Relaxed structures: amorphous Cu51Ti36Zr13

A learned potential made each cell by melting and quenching, and DFT then relaxed it at 0 K.

A cell of the glass, with its volume free (Cu50Ti35Zr13), relaxed in r2SCAN:
98
Lattice="11.4109 0 0 0 11.4109 0 0 0 11.4109" pbc="T T T"
Cu 5.337 2.477 0.037
Ti 1.662 1.276 0.06
Ti 7.717 3.524 0.133
Cu 6.37 7.405 0.071
Ti 11.141 7.147 0.212
Cu 7.215 0.849 0.407
Zr 3.323 4.198 0.628
Cu 5.874 5.035 0.785
Cu 9.351 11.025 0.818
Cu 8.56 6.082 0.893
Cu 0.468 10.152 1.027
Cu 3.021 10.504 1.156
Cu 4.045 6.756 1.343
Cu 9.079 8.433 1.445
Cu 11.089 1.065 1.635
Cu 3.541 1.639 1.68
Cu 5.08 9.03 1.669
Zr 10.293 4.207 1.807
Cu 1.303 5.645 1.83
Cu 1.265 2.968 1.941
Ti 2.045 8.274 1.966
Ti 5.508 0.044 2.074
Ti 8.557 1.573 2.42
Cu 7.671 10.236 2.359
Cu 7.77 4.529 2.599
Zr 5.726 2.977 2.682
Zr 6.544 6.928 2.687
Ti 1.864 0.288 3.052
Cu 4.238 5.203 3.2
Ti 11.017 7.378 3.187
Zr 10.427 10.353 3.332
Cu 3.661 10.016 3.608
Cu 4.063 7.604 3.744
Cu 4.292 0.985 3.995
Ti 11.185 1.823 3.968
Cu 6.031 9.406 4.018
Ti 1.929 6.174 4.122
Ti 8.514 8.441 4.123
Zr 2.616 3.159 4.254
Cu 8.9 3.207 4.337
Cu 6.899 1.387 4.381
Cu 11.351 4.468 4.487
Cu 6.294 4.617 4.651
Ti 1.402 8.973 4.682
Cu 8.015 10.766 4.804
Zr 8.719 5.772 4.92
Cu 6.283 7.132 5.378
Cu 0.339 11.143 5.62
Cu 4.886 2.535 5.697
Ti 9.583 1.178 5.778
Ti 2.781 0.211 5.9
Ti 4.253 8.905 5.852
Ti 5.578 11.303 5.972
Zr 4.255 5.423 6.155
Zr 11.307 6.789 6.182
Ti 9.878 9.223 6.284
Cu 2.48 7.322 6.373
Ti 0.708 2.251 6.496
Cu 7.075 9.118 6.465
Zr 7.293 2.794 6.591
Cu 1.588 4.753 6.716
Ti 10.073 4.171 6.905
Cu 6.855 5.398 7.032
Cu 1.391 9.451 7.27
Ti 3.094 2.728 7.367
Ti 8.011 11.349 7.363
Ti 8.845 6.732 7.84
Cu 4.834 1.079 8.02
Ti 10.71 10.928 8.025
Ti 3.739 9.907 8.203
Ti 9.655 2.066 8.398
Zr 5.826 7.656 8.362
Ti 1.766 0.6 8.608
Ti 2.697 7.322 8.747
Cu 8.485 9.194 8.67
Cu 8.026 3.996 8.78
Cu 0.421 5.748 8.8
Ti 11.092 8.193 8.766
Cu 6.21 10.375 8.86
Zr 5.335 4.023 9.003
Ti 0.683 3.09 9.108
Cu 2.706 4.77 9.238
Ti 6.923 1.645 9.392
Cu 3.312 2.408 9.885
Cu 8.721 11.382 9.876
Cu 7.18 5.77 10.047
Ti 9.84 4.843 10.104
Ti 1.753 9.663 10.202
Cu 11.169 0.185 10.384
Cu 4.536 6.133 10.362
Cu 8.793 7.515 10.387
Zr 4.372 0.101 10.593
Ti 4.204 8.601 10.726
Cu 10.186 9.428 10.694
Ti 9.867 2.155 11.136
Cu 2.141 6.65 11.061
Cu 0.726 4.457 11.198
Ti 7.199 9.698 11.193

A cell of the glass, with its volume free (Cu52Ti37Zr13), relaxed in r2SCAN:
102
Lattice="11.5421 0 0 0 11.5421 0 0 0 11.5421" pbc="T T T"
Ti 4.592 9.476 0.037
Cu 5.472 7.212 0.307
Cu 8.479 2.976 0.354
Ti 1.879 8.147 0.483
Cu 6.664 4.849 0.645
Zr 3.673 5.297 0.572
Zr 9.827 0.33 0.68
Ti 6.032 2.21 0.765
Ti 6.698 11.03 0.868
Cu 3.337 2.736 1.195
Ti 10.907 7.011 1.196
Cu 9.114 5.168 1.324
Cu 9.011 9.371 1.386
Ti 1.124 1.175 1.706
Cu 2.671 10.356 1.652
Ti 0.043 9.844 1.82
Zr 0.971 4.326 1.877
Cu 10.225 2.824 2.068
Cu 6.437 8.792 2.163
Cu 3.87 7.83 2.274
Cu 4.208 0.678 2.413
Cu 8.124 1.376 2.385
Cu 5.174 3.939 2.388
Cu 8.535 7.147 2.606
Ti 6.069 6.302 2.694
Cu 1.363 6.701 2.954
Ti 7.802 3.931 3.139
Cu 3.454 5.372 3.268
Cu 6.354 11.203 3.34
Cu 6.049 2.05 3.475
Cu 10.695 8.147 3.577
Ti 10.608 0.108 3.699
Ti 3.1 2.818 3.651
Ti 1.755 8.992 3.673
Ti 4.282 9.951 3.787
Zr 8.404 9.452 3.938
Ti 1.981 0.174 4.014
Ti 0.437 2.559 4.011
Zr 10.417 5.414 3.985
Cu 9.505 2.496 4.425
Cu 8.201 0.569 4.631
Cu 5.832 8.06 4.646
Ti 5.52 4.403 4.922
Ti 1.451 4.805 5.026
Ti 3.406 7.211 4.959
Zr 7.737 6.29 5.239
Cu 11.482 9.754 5.347
Zr 4.558 0.95 5.374
Cu 0.732 7.247 5.373
Cu 7.011 2.422 5.709
Cu 9.705 8.024 5.9
Ti 6.62 10.766 5.931
Cu 8.727 4.044 6.013
Cu 0.031 0.555 6.111
Ti 2.116 2.011 6.095
Ti 2.55 10.369 6.123
Cu 3.479 4.483 6.274
Cu 9.333 10.519 6.415
Ti 11.165 3.27 6.554
Cu 4.737 9.181 6.59
Cu 9.292 1.414 6.715
Cu 7.297 8.514 6.725
Ti 10.302 5.757 7.016
Zr 5.013 6.601 7.247
Cu 2.546 8.142 7.323
Cu 6.759 4.328 7.395
Cu 0.017 7.986 7.451
Cu 4.994 11.345 7.723
Ti 1.572 5.893 7.815
Cu 7.105 1.512 7.938
Zr 4.707 2.787 7.939
Cu 1.956 3.426 8.021
Ti 0.458 10.315 8.004
Ti 7.92 6.363 8.346
Cu 7.476 10.717 8.253
Cu 0.203 1.574 8.423
Ti 9.217 8.747 8.425
Ti 2.659 0.715 8.546
Ti 8.986 3.248 8.591
Ti 9.805 0.048 9
Cu 11.373 4.109 8.987
Ti 6.124 8.668 9.227
Ti 3.418 9.906 9.163
Cu 3.389 4.843 9.348
Cu 1.224 8.271 9.506
Ti 5.81 5.646 9.839
Zr 10.597 6.544 9.757
Ti 3.578 7.32 9.847
Cu 6.712 3.18 9.863
Ti 5.687 0.284 9.985
Cu 8.011 1.168 10.356
Cu 10.498 2.164 10.482
Cu 4.353 2.867 10.501
Cu 8.431 4.928 10.455
Cu 8.102 10.163 10.538
Zr 1.605 2.844 10.597
Cu 1.389 5.778 10.715
Ti 10.658 9.272 10.745
Zr 0.99 11.228 10.708
Zr 8.06 7.494 11.316
Ti 3.545 0.578 11.444
Cu 10.775 4.373 11.379

A cell of the glass, with its volume free (Cu50Ti35Zr13), relaxed in r2SCAN:
98
Lattice="11.3977 0 0 0 11.3977 0 0 0 11.3977" pbc="T T T"
Ti 9.441 1.044 0.037
Cu 9.985 5.631 0.006
Ti 6.564 0.741 0.363
Cu 1.869 8.941 0.42
Ti 8.405 9.896 0.488
Ti 0.178 3.144 0.634
Cu 2.866 3.305 0.636
Ti 8.569 3.337 0.63
Zr 5.739 3.77 0.621
Ti 11.226 10.495 0.702
Zr 1.325 6.377 0.941
Cu 6.051 8.727 1.16
Cu 4.154 1.265 1.286
Cu 3.811 5.537 1.367
Ti 8.131 5.687 1.913
Ti 10.181 7.864 1.873
Cu 2.956 10.586 2.033
Cu 3.693 8.149 2.096
Cu 10.512 4.906 2.226
Cu 5.788 6.65 2.348
Cu 10.161 1.616 2.419
Cu 7.917 0.566 2.461
Zr 1.415 1.33 2.487
Cu 6.009 2.085 2.628
Cu 1.734 4.296 2.713
Cu 7.826 8.256 2.692
Ti 5.46 10.667 2.668
Cu 3.909 3.357 2.955
Zr 1.034 9.018 3.065
Ti 9.901 10.46 3.067
Cu 6.147 4.431 3.404
Ti 8.333 3.06 3.495
Cu 4.069 1.062 3.873
Ti 0.476 6.252 3.993
Cu 5.484 8.396 4.011
Ti 11.199 3.389 4.086
Zr 3.783 6.017 4.054
Cu 9.302 5.369 4.37
Cu 3.165 8.682 4.494
Ti 7.498 9.939 4.507
Cu 2.322 10.952 4.466
Cu 9.032 0.922 4.647
Cu 2.204 2.363 4.725
Ti 6.989 6.489 4.671
Ti 6.553 1.036 4.774
Ti 0.101 0.721 4.966
Zr 9.691 8.07 5.006
Cu 0.303 9.693 5.507
Ti 4.754 10.46 5.527
Zr 4.884 3.258 5.635
Cu 7.541 4.084 5.647
Ti 1.982 4.569 5.604
Ti 1.625 7.278 6.016
Cu 9.773 2.701 6.107
Cu 3.023 0.922 6.362
Cu 6.853 8.353 6.41
Ti 4.432 7.708 6.558
Ti 9.362 10.604 6.618
Zr 10.81 5.287 6.682
Cu 8.424 6.421 6.889
Cu 6.822 10.709 6.942
Ti 7.496 1.786 7.027
Cu 6.164 5.696 7.048
Ti 2.373 9.716 6.957
Cu 3.827 5.381 7.19
Zr 0.752 2.382 7.391
Cu 5.164 1.039 7.538
Cu 0.263 11.208 7.585
Cu 8.555 3.99 7.832
Ti 11.033 8.411 7.785
Cu 3.373 2.913 7.876
Cu 1.68 4.85 8.062
Cu 5.747 3.604 8.315
Cu 9.565 1.357 8.361
Ti 4.685 9.758 8.381
Ti 8.293 8.523 8.512
Cu 2.676 0.568 8.715
Cu 5.197 7.028 8.922
Zr 2.336 7.458 8.906
Cu 9.816 6.229 8.96
Ti 7.123 11.101 9.394
Ti 9.938 10.41 9.517
Ti 1.301 9.988 9.605
Ti 10.193 3.572 9.737
Cu 0.128 1.109 9.827
Ti 7.443 2.393 9.836
Zr 7.479 5.306 9.812
Cu 1.683 3.057 9.852
Zr 3.757 4.863 9.937
Ti 4.65 1.709 9.968
Cu 0.59 5.429 10.008
Cu 6.376 8.679 10.208
Ti 10.853 7.993 10.498
Cu 3.775 7.513 11.133
Zr 4.236 10.242 11.091
Ti 2.081 0.848 11.281
Cu 5.841 6.484 11.381
Cu 8.239 7.448 11.371

A cell of the glass, with its volume free (Cu52Ti37Zr13), relaxed in r2SCAN:
102
Lattice="11.5644 0 0 0 11.5644 0 0 0 11.5644" pbc="T T T"
Cu 0.937 7.354 0.034
Cu 9.877 8.537 0.142
Cu 2.238 11.484 0.058
Ti 0.269 9.983 0.299
Cu 4.298 3.902 0.446
Cu 9.01 4.708 0.423
Ti 7.532 9.726 0.365
Cu 9.503 11.27 0.448
Zr 6.487 5.581 0.538
Cu 4.043 1.329 0.795
Ti 8.973 2.197 0.857
Zr 1.775 5.004 1.3
Cu 10.629 6.332 1.4
Cu 5.764 11.238 1.494
Ti 10.98 3.528 1.721
Cu 2.97 7.537 1.709
Ti 1.739 1.738 1.817
Ti 3.571 10.116 1.785
Zr 6.145 2.431 1.968
Ti 8.301 7.5 1.957
Cu 5.521 7.743 2.164
Cu 8.004 0.296 2.352
Cu 1.164 10.812 2.407
Ti 9.753 9.866 2.499
Ti 10.787 0.969 2.627
Cu 3.554 3.156 2.559
Ti 0.508 8.071 2.654
Ti 4.49 5.512 2.777
Ti 8.719 5.156 3.086
Cu 3.994 0.771 3.15
Ti 6.904 9.504 3.303
Cu 11.223 5.685 3.692
Cu 2.127 6.132 3.769
Zr 8.914 2.657 3.905
Ti 0.826 3.4 3.864
Cu 6.414 4.277 3.942
Cu 6.187 0.347 4.047
Ti 3.871 8.042 4.053
Cu 1.769 0.968 4.279
Cu 2.775 10.262 4.27
Ti 9.469 8.195 4.401
Ti 0.077 10.29 4.605
Zr 6.656 6.893 4.691
Zr 8.784 11.176 4.989
Cu 10.997 1.323 5.094
Zr 3.656 3.386 5.09
Cu 0.516 7.593 5.174
Cu 5.153 9.805 5.36
Ti 6.543 2.38 5.591
Ti 4.039 0.515 5.661
Cu 10.601 3.863 5.733
Cu 3.707 6.146 5.671
Cu 8.116 4.699 5.769
Cu 10.055 6.239 5.857
Ti 1.274 5.262 6.019
Cu 7.43 9.062 6.136
Cu 1.75 11.097 6.395
Ti 1.136 2.384 6.484
Cu 6.451 11.511 6.648
Zr 2.559 8.55 6.708
Ti 5.528 4.953 6.861
Cu 5.294 7.832 6.898
Cu 11.077 0.004 7.141
Ti 9.385 1.908 7.07
Zr 10.72 8.954 7.118
Ti 8.207 6.989 7.605
Cu 8.649 10.705 7.594
Ti 4.98 2.257 7.758
Ti 2.955 4.032 7.798
Cu 9.623 4.824 7.845
Cu 0.07 6.577 7.813
Cu 4.179 10.752 7.798
Cu 2.721 1.217 7.907
Ti 7.393 3.642 8.033
Cu 3.563 6.412 8.193
Cu 0.206 4.013 8.274
Ti 7.392 1.107 8.843
Zr 6.532 9.648 8.827
Cu 0.254 1.682 8.858
Cu 4.041 8.702 9.145
Zr 1.558 10.736 9.094
Ti 5.921 6.738 9.161
Cu 1.798 7.78 9.192
Cu 9.064 8.918 9.323
Ti 4.963 4.303 9.603
Ti 10.052 11.391 9.571
Ti 9.559 2.859 9.697
Cu 11.372 8.745 9.708
Ti 1.661 5.34 9.753
Cu 7.951 5.279 9.752
Zr 10.307 6.271 10.205
Zr 2.523 2.485 10.312
Cu 5.378 1.943 10.478
Ti 4.539 11.09 10.525
Cu 7.768 7.524 10.693
Cu 7.249 3.259 10.854
Cu 0.046 3.763 10.873
Ti 3.661 6.557 10.997
Cu 2.684 9.073 11.193
Cu 7.285 0.636 11.311
Ti 11.51 1.216 11.49
Ti 5.276 8.517 11.476

A cell of the glass, with its volume free (Cu50Ti35Zr13), relaxed in r2SCAN:
98
Lattice="11.3972 0 0 0 11.3972 0 0 0 11.3972" pbc="T T T"
Ti 9.317 1.137 0.102
Cu 10.727 10.299 0.144
Zr 3.385 1.278 0.305
Ti 9.841 7.661 0.449
Cu 10.875 3.385 0.528
Cu 1.231 7.969 0.517
Ti 3.91 7.049 0.552
Ti 3.943 4.18 0.897
Cu 1.682 5.474 1.182
Ti 8.265 9.682 1.16
Cu 5.379 11.349 1.298
Cu 9.797 5.273 1.429
Cu 7.696 3.836 1.474
Cu 1.563 2.733 1.61
Cu 1.038 0.114 1.658
Ti 7.358 6.586 1.742
Cu 3.143 10.048 1.676
Ti 7.6 0.909 2.154
Cu 5.371 2.312 2.299
Cu 11.197 9.229 2.341
Cu 9.632 2.63 2.457
Cu 11.25 6.768 2.515
Zr 5.58 8.938 2.488
Cu 10.009 11.382 2.498
Cu 0.092 4.303 2.917
Cu 4.526 6.472 2.946
Zr 2.265 7.86 3.059
Ti 3.317 0.935 3.262
Ti 5.949 4.603 3.264
Zr 2.898 4.195 3.446
Ti 9.001 8.139 3.562
Cu 5.666 0.201 3.744
Ti 8.807 5.264 3.694
Cu 1.521 10.44 3.706
Cu 7.619 2.904 3.832
Zr 0.467 1.801 3.884
Cu 8.067 10.527 4.011
Cu 3.775 10.071 4.453
Cu 9.332 1.286 4.596
Ti 6.824 6.88 4.587
Cu 11.385 8.004 4.714
Cu 5.129 2.677 4.834
Cu 11.212 5.707 4.83
Cu 4.272 7.74 5.066
Zr 10.738 10.472 5.15
Cu 9.936 3.582 5.174
Cu 2.222 6.35 5.241
Cu 2.735 2.26 5.426
Ti 6.103 9.746 5.442
Ti 7.041 1.208 5.595
Ti 4.464 5.021 5.717
Cu 2.007 8.85 5.708
Ti 1.253 4.111 5.956
Ti 7.272 4.454 6.046
Ti 9.241 6.645 6.129
Ti 1.905 0.031 6.212
Ti 4.49 0.565 6.349
Ti 8.019 8.773 6.64
Ti 11.245 1.814 6.735
Cu 8.875 11.231 6.807
Cu 5.797 7.202 6.902
Cu 8.747 2.342 7.077
Cu 3.415 6.655 7.347
Cu 10.352 9.053 7.423
Cu 3.392 3.248 7.505
Zr 0.738 7.051 7.466
Ti 10.009 4.697 7.575
Zr 3.951 9.265 7.625
Ti 5.871 2.419 7.798
Ti 6.525 11.114 7.825
Cu 1.292 9.719 7.959
Cu 5.341 4.846 8.163
Cu 0.986 4.053 8.376
Ti 7.422 6.232 8.433
Cu 6.477 8.866 8.729
Zr 10.708 0.061 8.772
Ti 1.897 1.551 8.757
Cu 7.757 3.758 8.808
Cu 9.626 7.111 8.927
Cu 8.198 1.235 9.103
Ti 4.394 0.303 9.276
Ti 10.361 2.878 9.424
Cu 4.901 7.171 9.352
Zr 3.053 5.263 9.586
Cu 2.446 7.864 9.578
Ti 8.936 9.47 9.717
Cu 4.208 2.968 9.8
Cu 0.014 8.576 9.765
Zr 0.136 5.782 10.37
Zr 1.926 10.322 10.558
Cu 1.647 3.373 10.692
Ti 8.625 5.126 10.717
Ti 6.933 11.08 10.71
Ti 5.921 5.227 10.864
Ti 7.136 7.72 10.88
Ti 4.754 9.438 10.874
Cu 0.477 1.232 11.027
Zr 6.52 2.406 11.017

A cell of the glass, with its volume free (Cu52Ti37Zr13), relaxed in r2SCAN:
102
Lattice="11.5593 0 0 0 11.5593 0 0 0 11.5593" pbc="T T T"
Zr 9.144 2.917 0.087
Cu 4.41 2.286 0.211
Cu 1.234 8.324 0.168
Ti 7.151 0.435 0.309
Cu 8.396 7.553 0.323
Zr 5.917 9.142 0.318
Zr 10.676 11.489 0.278
Zr 3.606 6.852 0.389
Ti 7.693 5.049 1.147
Cu 8.659 9.843 1.145
Cu 4.985 4.656 1.231
Cu 0.881 6.089 1.252
Cu 6.579 2.748 1.428
Cu 6.12 6.795 1.626
Ti 3.285 9.738 1.643
Cu 4.971 0.158 1.662
Zr 2.447 4.013 1.669
Ti 10.616 8.439 1.712
Ti 2.395 0.887 1.762
Cu 10.497 4.695 2.025
Cu 0.831 10.396 2.044
Cu 8.699 1.375 2.253
Zr 11.443 2.255 2.441
Cu 1.878 7.839 2.514
Cu 7.165 10.952 2.502
Cu 4.425 2.324 2.624
Cu 9.093 6.591 2.571
Ti 7.402 8.533 2.959
Ti 9.915 10.871 3.162
Cu 8.228 3.658 3.265
Cu 11.353 6.761 3.439
Cu 5.205 9.953 3.391
Zr 4.272 7.137 3.486
Ti 5.377 4.275 3.785
Cu 1.01 4.77 3.796
Cu 3.753 0.303 3.946
Zr 6.519 1.412 3.968
Ti 2.472 2.501 4.155
Ti 7.055 6.246 4.21
Ti 0.476 9.09 4.173
Ti 0.908 0.22 4.328
Ti 9.459 8.489 4.671
Cu 1.845 6.853 4.808
Cu 7.8 10.673 4.806
Zr 9.862 5.068 4.878
Zr 9.523 1.679 5.013
Ti 3.11 9.578 5.018
Cu 0.258 2.993 5.191
Cu 3.071 4.786 5.323
Ti 5.917 8.649 5.458
Cu 5.36 11.138 5.741
Ti 4.671 2.469 5.889
Ti 7.252 4.065 5.949
Cu 10.23 10.749 5.862
Ti 5.222 6.118 6.176
Ti 11.307 7.352 6.241
Cu 2.884 0.48 6.327
Cu 7.119 1.414 6.63
Ti 7.906 7.277 6.569
Ti 0.885 10.117 6.707
Cu 2.335 2.865 6.806
Ti 0.376 1.37 7.101
Cu 10.234 3.311 7.058
Ti 0.704 4.965 7.056
Zr 2.655 7.336 7.282
Zr 7.913 10.329 7.383
Cu 9.426 1.03 7.576
Cu 9.273 5.432 7.648
Cu 3.448 9.937 7.622
Cu 10.052 8.826 7.805
Ti 3.671 4.678 7.936
Ti 5.106 0.432 8.016
Cu 5.812 3.14 7.982
Cu 6.693 5.533 8.31
Zr 5.69 8.468 8.433
Ti 8.267 3.075 8.591
Cu 11.064 6.778 8.74
Ti 1.971 0.102 8.894
Ti 10.873 10.89 8.859
Cu 1.404 3.461 9.094
Ti 3.61 2.31 9.178
Ti 8.469 7.384 9.198
Ti 1.091 8.873 9.194
Cu 10.636 4.401 9.373
Cu 4.318 6.474 9.449
Ti 11.015 1.914 9.724
Cu 6.409 10.834 9.718
Cu 8.599 0.737 9.811
Ti 1.538 6.013 9.903
Cu 6.256 1.757 9.998
Cu 8.298 5.08 10.184
Cu 3.417 8.974 10.214
Ti 8.557 9.817 10.288
Ti 5.816 4.169 10.405
Cu 10.59 8.471 10.577
Cu 3.265 4.322 10.711
Cu 6.42 6.673 10.701
Ti 4.106 11.458 10.758
Cu 1.84 1.868 11.079
Cu 1.617 10.676 11.215
Cu 0.383 3.872 11.435
Ti 10.403 5.977 11.365
